Relaxed structures from a DFT study of an adlayer of EtCp on Al/Ir-terminated IrAl(110)

They can include metastable forms and reference structures, such as a clean host or a free molecule. Learned potentials proposed many of the starting structures, and made any amorphous part.

A slab (Al32C7H9Ir32), relaxed in rev-vdW-DF2 with the first 32 atoms held:
80
Lattice="10.4141 0 0 -3.4714 9.8185 0 0 0 27.5" pbc="T T F"
Ir 0.868 1.227 6
Al 3.471 1.227 6
Ir 6.075 1.227 6
Al 8.678 1.227 6
Al 0 3.682 6
Ir 2.603 3.682 6
Al 5.207 3.682 6
Ir 7.81 3.682 6
Ir -0.868 6.136 6
Al 1.736 6.136 6
Ir 4.339 6.136 6
Al 6.943 6.136 6
Al -1.736 8.591 6
Ir 0.868 8.591 6
Al 3.471 8.591 6
Ir 6.075 8.591 6
Al 0 0 8.126
Ir 2.603 0 8.126
Al 5.207 0 8.126
Ir 7.81 0 8.126
Ir -0.868 2.455 8.126
Al 1.736 2.455 8.126
Ir 4.339 2.455 8.126
Al 6.943 2.455 8.126
Al -1.736 4.909 8.126
Ir 0.868 4.909 8.126
Al 3.471 4.909 8.126
Ir 6.075 4.909 8.126
Ir -2.603 7.364 8.126
Al 0 7.364 8.126
Ir 2.603 7.364 8.126
Al 5.207 7.364 8.126
Ir 0.9 1.2 10.246
Ir 6.073 1.23 10.196
Al 0.008 3.688 10.241
Ir 2.611 3.679 10.192
Ir 7.801 3.686 10.189
Ir 4.342 6.13 10.19
Ir -0.9 6.152 10.208
Ir 0.843 8.616 10.21
Al 3.482 1.237 10.304
Al 8.684 1.227 10.272
Al 5.206 3.681 10.257
Al 1.737 6.134 10.267
Al 6.937 6.122 10.301
Al -1.737 8.591 10.316
Al 3.471 8.584 10.254
Ir 6.11 8.572 10.254
Ir -0.862 2.522 12.244
Ir 4.367 2.501 12.292
Ir 0.86 4.897 12.269
Ir 6.037 4.868 12.292
Ir 2.609 7.365 12.27
Ir 4.286 9.817 12.265
Al 1.763 2.483 12.443
Al 0.066 7.311 12.4
Al 5.185 7.321 12.422
Ir -2.561 7.363 12.423
Ir -0.864 9.773 12.424
Al 5.199 0.018 12.469
Al 10.312 0.089 12.546
Al 6.96 2.461 12.506
Al 8.657 4.904 12.48
Al 3.444 4.922 12.569
C 1.727 0.2 14.474
C -1.712 7.646 14.464
C 7.322 8.076 14.482
C -0.856 8.878 14.464
C -3.175 9.571 14.561
H 7.925 0.184 14.685
H 2.023 1.144 14.938
H 6.547 7.456 14.938
H -1.368 6.734 14.957
H 0.113 8.878 14.967
H -0.484 1.484 15.539
C 9.865 0.388 15.651
C 4.932 9.782 15.668
H 4.805 8.703 15.846
H 7.839 0.505 16.441
H 10.315 0.147 16.638

A slab (Al32C7H9Ir32), relaxed in rev-vdW-DF2 with the first 32 atoms held:
80
Lattice="10.4141 0 0 -3.4714 9.8185 0 0 0 27.5" pbc="T T F"
Ir 0.868 1.227 6
Al 3.471 1.227 6
Ir 6.075 1.227 6
Al 8.678 1.227 6
Al 0 3.682 6
Ir 2.603 3.682 6
Al 5.207 3.682 6
Ir 7.81 3.682 6
Ir -0.868 6.136 6
Al 1.736 6.136 6
Ir 4.339 6.136 6
Al 6.943 6.136 6
Al -1.736 8.591 6
Ir 0.868 8.591 6
Al 3.471 8.591 6
Ir 6.075 8.591 6
Al 0 0 8.126
Ir 2.603 0 8.126
Al 5.207 0 8.126
Ir 7.81 0 8.126
Ir -0.868 2.455 8.126
Al 1.736 2.455 8.126
Ir 4.339 2.455 8.126
Al 6.943 2.455 8.126
Al -1.736 4.909 8.126
Ir 0.868 4.909 8.126
Al 3.471 4.909 8.126
Ir 6.075 4.909 8.126
Ir -2.603 7.364 8.126
Al 0 7.364 8.126
Ir 2.603 7.364 8.126
Al 5.207 7.364 8.126
Ir 6.075 1.225 10.195
Ir 0.84 1.25 10.212
Ir 2.569 3.706 10.23
Ir 7.832 3.657 10.204
Ir -0.834 6.117 10.215
Ir 4.336 6.141 10.196
Al -1.741 8.593 10.248
Ir 0.87 8.588 10.194
Ir 6.067 8.595 10.195
Al 3.467 1.233 10.276
Al 8.666 1.213 10.303
Al 0.001 3.68 10.313
Al 5.206 3.684 10.255
Al 1.74 6.148 10.308
Al 6.94 6.138 10.276
Al 3.469 8.592 10.261
Ir 4.351 2.484 12.267
Ir 6.058 4.893 12.273
Ir -2.593 7.395 12.267
Ir 2.627 7.407 12.289
Ir -0.889 9.799 12.256
Ir 4.303 9.784 12.293
Ir -0.863 2.487 12.399
Ir 0.83 4.88 12.441
Al 8.607 4.965 12.397
Al 5.178 0.024 12.518
Al 10.382 0.004 12.462
Al 6.938 2.437 12.501
Al 3.478 4.939 12.458
Al 0.016 7.384 12.478
Al 5.231 7.353 12.542
Al 1.79 2.399 12.557
C -0.113 4.421 14.443
C -0.536 2.986 14.543
C 1.317 4.476 14.629
H -0.779 5.215 14.799
H 0.092 0.202 14.916
C 0.661 2.27 15.042
C 1.749 3.122 15.012
H 1.833 5.362 15.001
H 2.624 0.218 15.141
H 8.938 2.782 15.069
H 2.764 2.87 15.319
C 0.612 0.89 15.615
C 1.956 0.295 16.016
H -1.649 9.1 16.42
H -0.065 0.935 16.489
H 2.455 0.906 16.782

A slab (Al32C7H9Ir32), relaxed in rev-vdW-DF2 with the first 32 atoms held:
80
Lattice="10.4141 0 0 -3.4714 9.8185 0 0 0 27.5" pbc="T T F"
Ir 0.868 1.227 6
Al 3.471 1.227 6
Ir 6.075 1.227 6
Al 8.678 1.227 6
Al 0 3.682 6
Ir 2.603 3.682 6
Al 5.207 3.682 6
Ir 7.81 3.682 6
Ir -0.868 6.136 6
Al 1.736 6.136 6
Ir 4.339 6.136 6
Al 6.943 6.136 6
Al -1.736 8.591 6
Ir 0.868 8.591 6
Al 3.471 8.591 6
Ir 6.075 8.591 6
Al 0 0 8.126
Ir 2.603 0 8.126
Al 5.207 0 8.126
Ir 7.81 0 8.126
Ir -0.868 2.455 8.126
Al 1.736 2.455 8.126
Ir 4.339 2.455 8.126
Al 6.943 2.455 8.126
Al -1.736 4.909 8.126
Ir 0.868 4.909 8.126
Al 3.471 4.909 8.126
Ir 6.075 4.909 8.126
Ir -2.603 7.364 8.126
Al 0 7.364 8.126
Ir 2.603 7.364 8.126
Al 5.207 7.364 8.126
Al 3.471 1.22 10.242
Ir 6.113 1.207 10.248
Ir 0.845 1.251 10.209
Ir 2.596 3.689 10.19
Ir 7.842 3.653 10.248
Ir -0.861 6.134 10.192
Ir 4.33 6.141 10.19
Al 6.949 6.139 10.242
Ir 0.873 8.585 10.192
Ir 6.045 8.605 10.209
Al 8.678 1.227 10.319
Al 0.011 3.691 10.303
Al 5.21 3.68 10.275
Al 1.735 6.136 10.256
Al -1.733 8.589 10.272
Al 3.466 8.578 10.303
Ir 4.284 2.431 12.247
Ir 6.079 4.968 12.248
Ir 2.618 0.017 12.267
Ir 0.897 4.958 12.29
Ir 2.567 7.32 12.29
Ir 7.799 7.345 12.267
Ir 7.857 0 12.423
Ir 9.56 2.41 12.424
Al -1.709 4.929 12.444
Al -3.398 9.766 12.398
Al 1.725 9.787 12.444
Al 1.735 2.48 12.479
Al 3.492 4.894 12.517
Al 5.183 7.356 12.479
Al 6.826 2.536 12.575
Al -0.029 7.384 12.553
C 8.716 0.281 14.468
C 7.342 0.725 14.495
C 9.581 1.506 14.468
C 8.702 2.652 14.496
C 7.273 2.217 14.575
H 6.557 0.115 14.949
H 0.144 1.494 14.955
H 9.014 3.595 14.951
H 5.582 9.182 14.953
H 5.348 2.5 15.48
H 6.363 3.935 15.485
C 6.385 2.842 15.64
C 6.835 2.519 17.07
H 6.83 1.434 17.256
H 7.856 2.884 17.261
H 6.168 2.988 17.808

A slab (Al32C7H9Ir32), relaxed in rev-vdW-DF2 with the first 32 atoms held:
80
Lattice="10.4141 0 0 -3.4714 9.8185 0 0 0 27.5" pbc="T T F"
Ir 0.868 1.227 6
Al 3.471 1.227 6
Ir 6.075 1.227 6
Al 8.678 1.227 6
Al 0 3.682 6
Ir 2.603 3.682 6
Al 5.207 3.682 6
Ir 7.81 3.682 6
Ir -0.868 6.136 6
Al 1.736 6.136 6
Ir 4.339 6.136 6
Al 6.943 6.136 6
Al -1.736 8.591 6
Ir 0.868 8.591 6
Al 3.471 8.591 6
Ir 6.075 8.591 6
Al 0 0 8.126
Ir 2.603 0 8.126
Al 5.207 0 8.126
Ir 7.81 0 8.126
Ir -0.868 2.455 8.126
Al 1.736 2.455 8.126
Ir 4.339 2.455 8.126
Al 6.943 2.455 8.126
Al -1.736 4.909 8.126
Ir 0.868 4.909 8.126
Al 3.471 4.909 8.126
Ir 6.075 4.909 8.126
Ir -2.603 7.364 8.126
Al 0 7.364 8.126
Ir 2.603 7.364 8.126
Al 5.207 7.364 8.126
Ir 0.874 1.221 10.194
Ir 6.044 1.24 10.204
Al 0.003 3.679 10.248
Ir 2.635 3.664 10.214
Ir 7.782 3.707 10.214
Ir -0.872 6.138 10.193
Ir 4.374 6.112 10.231
Ir 0.865 8.591 10.195
Ir 6.081 8.59 10.195
Al 3.462 1.211 10.303
Al 8.68 1.225 10.275
Al 5.206 3.684 10.313
Al 1.742 6.135 10.276
Al 6.953 6.145 10.307
Al -1.733 8.59 10.261
Al 3.474 8.592 10.255
Ir -0.842 2.474 12.265
Ir 0.858 4.882 12.256
Ir -2.568 7.401 12.288
Ir 2.626 7.385 12.266
Ir -0.887 9.773 12.294
Ir 4.331 9.798 12.273
Al 7.019 2.405 12.398
Ir 4.371 2.472 12.398
Ir 6.07 4.864 12.439
Al 10.397 0.018 12.541
Al 1.749 2.425 12.461
Al -1.717 4.931 12.481
Al 0.033 7.342 12.524
Al 5.235 7.381 12.451
Al 1.721 9.809 12.502
Al 3.402 4.944 12.562
C 4.722 2.967 14.54
C 5.934 3.844 14.454
C 5.508 5.212 14.621
H 6.902 3.483 14.819
H 2.034 2.439 15.045
C 3.635 3.862 14.988
C 4.077 5.174 14.963
H 6.167 5.997 14.996
H 4.826 2.014 15.07
H 1.528 4.119 15.298
H 3.488 6.044 15.254
C 2.324 3.391 15.528
C 2.405 3.16 17.048
H 3.177 2.418 17.296
H 1.442 2.79 17.427
H 2.649 4.094 17.573

A slab (Al32C7H9Ir32), relaxed in rev-vdW-DF2 with the first 32 atoms held:
80
Lattice="10.4141 0 0 -3.4714 9.8185 0 0 0 27.5" pbc="T T F"
Ir 0.868 1.227 6
Al 3.471 1.227 6
Ir 6.075 1.227 6
Al 8.678 1.227 6
Al 0 3.682 6
Ir 2.603 3.682 6
Al 5.207 3.682 6
Ir 7.81 3.682 6
Ir -0.868 6.136 6
Al 1.736 6.136 6
Ir 4.339 6.136 6
Al 6.943 6.136 6
Al -1.736 8.591 6
Ir 0.868 8.591 6
Al 3.471 8.591 6
Ir 6.075 8.591 6
Al 0 0 8.126
Ir 2.603 0 8.126
Al 5.207 0 8.126
Ir 7.81 0 8.126
Ir -0.868 2.455 8.126
Al 1.736 2.455 8.126
Ir 4.339 2.455 8.126
Al 6.943 2.455 8.126
Al -1.736 4.909 8.126
Ir 0.868 4.909 8.126
Al 3.471 4.909 8.126
Ir 6.075 4.909 8.126
Ir -2.603 7.364 8.126
Al 0 7.364 8.126
Ir 2.603 7.364 8.126
Al 5.207 7.364 8.126
Ir 0.839 1.242 10.21
Ir 6.082 1.22 10.193
Ir 2.581 3.704 10.207
Al 5.206 3.674 10.242
Ir 7.85 3.662 10.248
Ir -0.836 6.105 10.249
Ir 4.334 6.143 10.188
Al -1.729 8.591 10.244
Ir 0.875 8.589 10.191
Ir 6.066 8.596 10.191
Al 3.475 1.225 10.271
Al 8.678 1.219 10.303
Al -0.004 3.678 10.328
Al 1.747 6.145 10.298
Al 6.948 6.135 10.275
Al 3.47 8.588 10.254
Ir 6.025 4.884 12.247
Ir -2.598 7.42 12.25
Ir 4.354 2.469 12.268
Ir 2.631 7.406 12.288
Ir -0.879 9.801 12.267
Ir 4.308 9.775 12.284
Al 1.808 2.405 12.397
Al 6.934 2.432 12.433
Ir 0.886 4.868 12.418
Al 0.024 7.384 12.442
Al 5.177 0.015 12.539
Ir -0.834 2.456 12.452
Al 3.474 4.931 12.475
Al 5.227 7.343 12.504
Al 6.929 9.816 12.473
Al 8.559 4.988 12.604
C 0.045 2.764 14.492
C 0.92 3.98 14.461
C 0.053 5.134 14.501
C 9.085 3.196 14.614
C -1.365 4.69 14.589
H 8.119 0.424 14.754
H 1.904 3.963 14.934
H 0.378 6.078 14.941
H 0.408 1.849 14.966
H 7.031 2.711 15.07
H 8.394 5.191 15.31
C 8.044 2.491 15.461
C 8.212 0.998 15.697
H 9.191 0.759 16.14
H 7.433 0.631 16.381
H 8.073 3.01 16.44

A slab (Al32C14H18Ir32), relaxed in rev-vdW-DF2 with the first 32 atoms held:
96
Lattice="10.4141 0 0 -3.4714 9.8185 0 0 0 27.5" pbc="T T F"
Ir 0.868 1.227 6
Al 3.471 1.227 6
Ir 6.075 1.227 6
Al 8.678 1.227 6
Al 0 3.682 6
Ir 2.603 3.682 6
Al 5.207 3.682 6
Ir 7.81 3.682 6
Ir -0.868 6.136 6
Al 1.736 6.136 6
Ir 4.339 6.136 6
Al 6.943 6.136 6
Al -1.736 8.591 6
Ir 0.868 8.591 6
Al 3.471 8.591 6
Ir 6.075 8.591 6
Al 0 0 8.126
Ir 2.603 0 8.126
Al 5.207 0 8.126
Ir 7.81 0 8.126
Ir -0.868 2.455 8.126
Al 1.736 2.455 8.126
Ir 4.339 2.455 8.126
Al 6.943 2.455 8.126
Al -1.736 4.909 8.126
Ir 0.868 4.909 8.126
Al 3.471 4.909 8.126
Ir 6.075 4.909 8.126
Ir -2.603 7.364 8.126
Al 0 7.364 8.126
Ir 2.603 7.364 8.126
Al 5.207 7.364 8.126
Ir 0.905 1.191 10.24
Ir 6.041 1.249 10.203
Al 0.008 3.678 10.221
Ir 2.649 3.66 10.246
Ir 7.777 3.708 10.199
Ir 4.376 6.1 10.24
Ir -0.901 6.158 10.203
Ir 0.834 8.618 10.199
Al 3.479 8.587 10.221
Ir 6.121 8.569 10.246
Al 3.476 1.225 10.308
Al 8.689 1.223 10.259
Al 5.204 3.682 10.308
Al 1.747 6.133 10.259
Al 6.947 6.134 10.308
Al -1.739 8.591 10.308
Ir -0.855 2.51 12.232
Ir 0.822 4.889 12.237
Ir 2.616 7.42 12.232
Ir 4.293 9.799 12.236
Al 7.021 2.409 12.373
Al 1.726 2.455 12.402
Ir 4.391 2.463 12.434
Al -1.733 4.903 12.44
Ir 6.079 4.854 12.427
Al 0.078 7.318 12.373
Ir -2.551 7.372 12.433
Al 5.198 7.364 12.402
Ir -0.864 9.763 12.427
Al 1.738 9.813 12.44
Al 10.291 0.095 12.617
Al 3.348 5.005 12.617
C 1.788 0.169 14.474
C 5.286 2.709 14.462
C 3.909 3.154 14.497
C 6.149 3.936 14.456
C 5.26 5.079 14.474
C -1.655 7.617 14.462
C 7.382 8.061 14.496
C -0.794 8.845 14.456
C 3.83 4.646 14.593
C -3.113 9.553 14.592
H 7.994 0.161 14.91
H 5.632 1.791 14.945
H 7.127 3.928 14.943
H 1.052 5.073 14.912
H -1.308 6.7 14.944
H 0.185 8.838 14.943
H 2.079 1.1 14.96
H 3.14 2.552 14.979
H 5.552 6.01 14.96
H 6.613 7.459 14.978
H -0.368 1.454 15.63
H 3.105 6.369 15.626
C 9.994 0.356 15.743
C 3.054 5.271 15.743
C 5.062 9.749 15.849
C 1.592 4.847 15.851
H 1.483 3.765 16.032
H 4.952 8.667 16.024
H 0.096 0.117 16.699
H 8.031 0.453 16.678
H 3.57 5.035 16.698
H 1.092 5.374 16.679

A slab (Al32C14H18Ir32), relaxed in rev-vdW-DF2 with the first 32 atoms held:
96
Lattice="10.4141 0 0 -3.4714 9.8185 0 0 0 27.5" pbc="T T F"
Ir 0.868 1.227 6
Al 3.471 1.227 6
Ir 6.075 1.227 6
Al 8.678 1.227 6
Al 0 3.682 6
Ir 2.603 3.682 6
Al 5.207 3.682 6
Ir 7.81 3.682 6
Ir -0.868 6.136 6
Al 1.736 6.136 6
Ir 4.339 6.136 6
Al 6.943 6.136 6
Al -1.736 8.591 6
Ir 0.868 8.591 6
Al 3.471 8.591 6
Ir 6.075 8.591 6
Al 0 0 8.126
Ir 2.603 0 8.126
Al 5.207 0 8.126
Ir 7.81 0 8.126
Ir -0.868 2.455 8.126
Al 1.736 2.455 8.126
Ir 4.339 2.455 8.126
Al 6.943 2.455 8.126
Al -1.736 4.909 8.126
Ir 0.868 4.909 8.126
Al 3.471 4.909 8.126
Ir 6.075 4.909 8.126
Ir -2.603 7.364 8.126
Al 0 7.364 8.126
Ir 2.603 7.364 8.126
Al 5.207 7.364 8.126
Al 3.475 1.219 10.241
Ir 6.114 1.197 10.226
Ir 0.846 1.252 10.197
Ir 2.57 3.704 10.219
Ir 7.843 3.653 10.208
Ir -0.828 6.106 10.226
Al 6.946 6.128 10.241
Ir 4.317 6.161 10.197
Ir 0.9 8.562 10.208
Ir 6.042 8.613 10.219
Al 8.677 1.221 10.306
Al 0.011 3.686 10.32
Al 5.217 3.677 10.266
Al 1.734 6.13 10.306
Al -1.726 8.586 10.265
Al 3.482 8.595 10.32
Ir 2.631 0.013 12.257
Ir 4.334 2.414 12.252
Ir 6.102 4.922 12.257
Ir 7.806 7.323 12.252
Ir 9.549 2.4 12.389
Al 3.555 4.847 12.39
Al 8.682 4.886 12.43
Ir 2.607 7.309 12.389
Al -3.388 9.756 12.39
Al 1.74 9.795 12.43
Ir 7.848 0.039 12.477
Al 1.749 2.432 12.47
Al 6.905 2.516 12.518
Ir 0.905 4.948 12.478
Al 5.22 7.342 12.469
Al -0.038 7.426 12.519
C 8.827 0.5 14.463
C 9.201 1.95 14.521
C 1.886 5.409 14.462
C 2.259 6.859 14.521
C 7.413 0.395 14.718
C 0.472 5.303 14.719
H 4.824 1.828 14.801
H 2.599 4.645 14.791
H -2.118 6.734 14.804
H 6.069 9.554 14.791
C 7.976 2.617 15.005
C 1.034 7.524 15.007
C 6.933 1.726 15.132
H -0.281 2.184 15.051
H 0.001 4.39 15.086
C -0.008 6.633 15.134
H 3.192 7.092 15.051
H 3.47 9.301 15.084
H 7.916 3.683 15.229
H 0.974 8.59 15.231
H 5.505 4.155 15.414
H -1.435 9.062 15.409
C 5.55 1.993 15.633
C -1.391 6.901 15.635
C 5.341 3.395 16.196
C -1.6 8.304 16.194
H 5.299 1.225 16.39
H -1.641 6.135 16.395
H 4.312 3.512 16.569
H -2.628 8.423 16.566
H 6.029 3.603 17.03
H -0.91 8.515 17.027

A slab (Al32C14H18Ir32), relaxed in rev-vdW-DF2 with the first 32 atoms held:
96
Lattice="10.4141 0 0 -3.4714 9.8185 0 0 0 27.5" pbc="T T F"
Ir 0.868 1.227 6
Al 3.471 1.227 6
Ir 6.075 1.227 6
Al 8.678 1.227 6
Al 0 3.682 6
Ir 2.603 3.682 6
Al 5.207 3.682 6
Ir 7.81 3.682 6
Ir -0.868 6.136 6
Al 1.736 6.136 6
Ir 4.339 6.136 6
Al 6.943 6.136 6
Al -1.736 8.591 6
Ir 0.868 8.591 6
Al 3.471 8.591 6
Ir 6.075 8.591 6
Al 0 0 8.126
Ir 2.603 0 8.126
Al 5.207 0 8.126
Ir 7.81 0 8.126
Ir -0.868 2.455 8.126
Al 1.736 2.455 8.126
Ir 4.339 2.455 8.126
Al 6.943 2.455 8.126
Al -1.736 4.909 8.126
Ir 0.868 4.909 8.126
Al 3.471 4.909 8.126
Ir 6.075 4.909 8.126
Ir -2.603 7.364 8.126
Al 0 7.364 8.126
Ir 2.603 7.364 8.126
Al 5.207 7.364 8.126
Ir 0.83 1.249 10.208
Al 3.462 1.228 10.242
Ir 6.107 1.204 10.219
Ir 2.562 3.709 10.226
Ir 7.841 3.669 10.197
Ir -0.836 6.113 10.219
Al 6.934 6.137 10.242
Ir 4.301 6.158 10.208
Ir 0.898 8.579 10.197
Ir 6.033 8.618 10.225
Al 8.673 1.224 10.306
Al 0.001 3.694 10.32
Al 5.199 3.69 10.265
Al 1.73 6.134 10.306
Al -1.743 8.599 10.265
Al 3.472 8.603 10.32
Ir 2.607 0.03 12.257
Ir 4.303 2.437 12.252
Ir 6.078 4.939 12.257
Ir 7.775 7.346 12.252
Ir 9.493 2.44 12.389
Al 1.713 2.451 12.43
Al 6.857 2.513 12.39
Ir 2.551 7.35 12.389
Al -0.086 7.422 12.39
Al 5.184 7.36 12.43
Al 5.182 0.006 12.469
Ir 7.837 0.049 12.477
Al 3.542 4.896 12.517
Al 8.653 4.915 12.469
Ir 0.894 4.959 12.478
Al -3.4 9.805 12.517
C 7.943 1.123 14.464
C 9.182 1.965 14.521
C 1.001 6.034 14.464
C 2.24 6.875 14.521
C 1.378 4.668 14.719
C 4.85 9.576 14.719
H 6.983 1.536 14.794
H 3.603 2.714 14.799
H 0.041 6.448 14.794
H 7.078 7.625 14.796
C -0.191 1.036 15.005
H 9.088 2.922 15.05
C 3.28 5.945 15.005
H 2.147 7.832 15.05
H 0.678 3.916 15.086
C 2.793 4.663 15.133
H 4.151 8.823 15.085
C 6.265 9.573 15.132
H 0.832 1.341 15.23
H 4.304 6.248 15.23
H 5.561 4.142 15.406
H -1.38 9.055 15.407
C 3.513 3.453 15.632
C 6.986 8.362 15.63
C 4.904 3.731 16.191
C -2.037 8.641 16.191
H 2.878 2.955 16.39
H 6.352 7.862 16.386
H 5.364 2.802 16.562
H -1.576 7.713 16.56
H 4.87 4.449 17.024
H -2.074 9.358 17.026

A slab (Al32C14H18Ir32), relaxed in rev-vdW-DF2 with the first 32 atoms held:
96
Lattice="10.4141 0 0 -3.4714 9.8185 0 0 0 27.5" pbc="T T F"
Ir 0.868 1.227 6
Al 3.471 1.227 6
Ir 6.075 1.227 6
Al 8.678 1.227 6
Al 0 3.682 6
Ir 2.603 3.682 6
Al 5.207 3.682 6
Ir 7.81 3.682 6
Ir -0.868 6.136 6
Al 1.736 6.136 6
Ir 4.339 6.136 6
Al 6.943 6.136 6
Al -1.736 8.591 6
Ir 0.868 8.591 6
Al 3.471 8.591 6
Ir 6.075 8.591 6
Al 0 0 8.126
Ir 2.603 0 8.126
Al 5.207 0 8.126
Ir 7.81 0 8.126
Ir -0.868 2.455 8.126
Al 1.736 2.455 8.126
Ir 4.339 2.455 8.126
Al 6.943 2.455 8.126
Al -1.736 4.909 8.126
Ir 0.868 4.909 8.126
Al 3.471 4.909 8.126
Ir 6.075 4.909 8.126
Ir -2.603 7.364 8.126
Al 0 7.364 8.126
Ir 2.603 7.364 8.126
Al 5.207 7.364 8.126
Al 3.475 1.219 10.241
Ir 6.114 1.197 10.225
Ir 0.846 1.252 10.197
Ir 2.57 3.704 10.219
Ir 7.843 3.653 10.208
Ir -0.828 6.106 10.225
Al 6.946 6.128 10.241
Ir 4.317 6.161 10.197
Ir 0.901 8.562 10.208
Ir 6.042 8.613 10.219
Al 8.677 1.221 10.306
Al 0.011 3.686 10.32
Al 5.217 3.677 10.265
Al 1.735 6.13 10.306
Al -1.726 8.586 10.265
Al 3.483 8.596 10.32
Ir 2.631 0.013 12.257
Ir 4.334 2.415 12.252
Ir 6.102 4.922 12.257
Ir 7.806 7.324 12.252
Ir 9.55 2.4 12.389
Al 3.555 4.847 12.39
Al 8.683 4.886 12.43
Ir 2.608 7.309 12.389
Al -3.388 9.757 12.39
Al 1.74 9.795 12.43
Ir 7.849 0.04 12.477
Al 1.749 2.433 12.469
Al 6.905 2.517 12.517
Ir 0.906 4.95 12.477
Al 5.221 7.342 12.469
Al -0.037 7.426 12.517
C 8.826 0.5 14.463
C 9.202 1.95 14.521
C 1.883 5.41 14.464
C 2.263 6.858 14.521
C 7.413 0.396 14.719
C 0.469 5.31 14.719
H 4.826 1.835 14.798
H 2.593 4.643 14.794
H -2.114 6.758 14.796
H 6.067 9.553 14.793
C 7.977 2.617 15.006
H 3.196 7.089 15.05
C 1.04 7.529 15.005
C 6.933 1.728 15.133
H -0.279 2.183 15.051
H -0.007 4.4 15.085
C -0.007 6.643 15.131
H 3.468 9.303 15.085
H 7.919 3.683 15.23
H 0.984 8.596 15.229
H 5.511 4.159 15.409
H -1.419 9.08 15.404
C 5.551 1.998 15.632
C -1.388 6.919 15.63
C 5.344 3.401 16.193
C -1.589 8.324 16.188
H 5.296 1.232 16.388
H -1.647 6.155 16.387
H 4.314 3.521 16.562
H -2.618 8.449 16.559
H 6.031 3.608 17.027
H -0.9 8.53 17.022

A slab (Al32C21H27Ir32), relaxed in rev-vdW-DF2 with the first 32 atoms held:
112
Lattice="10.4141 0 0 -3.4714 9.8185 0 0 0 27.5" pbc="T T F"
Ir 0.868 1.227 6
Al 3.471 1.227 6
Ir 6.075 1.227 6
Al 8.678 1.227 6
Al 0 3.682 6
Ir 2.603 3.682 6
Al 5.207 3.682 6
Ir 7.81 3.682 6
Ir -0.868 6.136 6
Al 1.736 6.136 6
Ir 4.339 6.136 6
Al 6.943 6.136 6
Al -1.736 8.591 6
Ir 0.868 8.591 6
Al 3.471 8.591 6
Ir 6.075 8.591 6
Al 0 0 8.126
Ir 2.603 0 8.126
Al 5.207 0 8.126
Ir 7.81 0 8.126
Ir -0.868 2.455 8.126
Al 1.736 2.455 8.126
Ir 4.339 2.455 8.126
Al 6.943 2.455 8.126
Al -1.736 4.909 8.126
Ir 0.868 4.909 8.126
Al 3.471 4.909 8.126
Ir 6.075 4.909 8.126
Ir -2.603 7.364 8.126
Al 0 7.364 8.126
Ir 2.603 7.364 8.126
Al 5.207 7.364 8.126
Ir 0.863 1.245 10.219
Ir 6.108 1.204 10.214
Ir 2.578 3.703 10.205
Al 5.211 3.681 10.245
Ir 7.854 3.656 10.231
Ir -0.875 6.131 10.224
Ir 4.306 6.159 10.219
Ir 0.876 8.592 10.232
Ir 6.06 8.588 10.202
Al 3.476 1.227 10.266
Al 8.671 1.235 10.287
Al 0.002 3.684 10.299
Al 1.739 6.135 10.29
Al 6.941 6.131 10.275
Al -1.735 8.584 10.286
Al 3.463 8.591 10.299
Ir 4.342 2.448 12.243
Ir 6.08 4.898 12.253
Al 6.945 9.804 12.272
Al 5.217 0.018 12.427
Ir 7.855 0.026 12.395
Ir 9.54 2.404 12.442
Al 1.77 2.473 12.388
Al -1.737 4.915 12.426
Ir 0.905 4.938 12.392
Ir 2.591 7.314 12.426
Al 5.218 7.338 12.383
Ir -2.558 7.387 12.406
Al -0.001 7.357 12.375
Ir -0.876 9.752 12.399
Al 6.871 2.479 12.539
Al 3.542 4.847 12.54
C 1.786 6.875 14.442
C -2.716 8.378 14.448
C 8.245 0.55 14.534
C 9.395 1.52 14.457
C 1.271 5.468 14.543
C -1.654 9.458 14.497
C 8.852 2.85 14.6
C 3.216 6.829 14.607
H 6.658 8.687 14.602
H 1.509 0.663 14.729
H 2.889 2.609 14.788
H 1.186 7.696 14.832
H -0.07 1.256 14.922
C 7.11 1.363 14.994
C 7.437 2.704 14.959
H -0.966 3.691 14.956
C 2.416 4.68 15.023
C 3.564 5.454 14.981
H 6.722 5.763 14.971
H 3.799 7.684 14.951
H 2.181 9.641 15.05
H 0.319 5.328 15.071
H 4.946 9.444 15.104
H 6.769 3.518 15.232
H 5.002 1.451 15.325
H 4.56 5.126 15.268
C -2.25 7.305 15.296
C -0.65 8.943 15.391
C 5.855 0.787 15.55
H 1.287 2.94 15.498
C 2.341 3.266 15.502
H 0.223 9.51 15.697
C 7.329 6.172 15.799
C -1.001 7.674 15.839
H 7.983 5.357 16.155
H -0.412 7.05 16.513
H 5.715 7.405 16.62
C 2.945 3.065 16.899
H 4.015 3.323 16.907
C 6.418 6.625 16.954
C 5.978 0.554 17.066
H 2.849 2.015 17.214
H 5.822 5.783 17.34
H 3.348 9.701 17.294
H 5.062 0.099 17.473
H 6.151 1.504 17.592
H 2.442 3.698 17.645
H 7.008 7.038 17.785
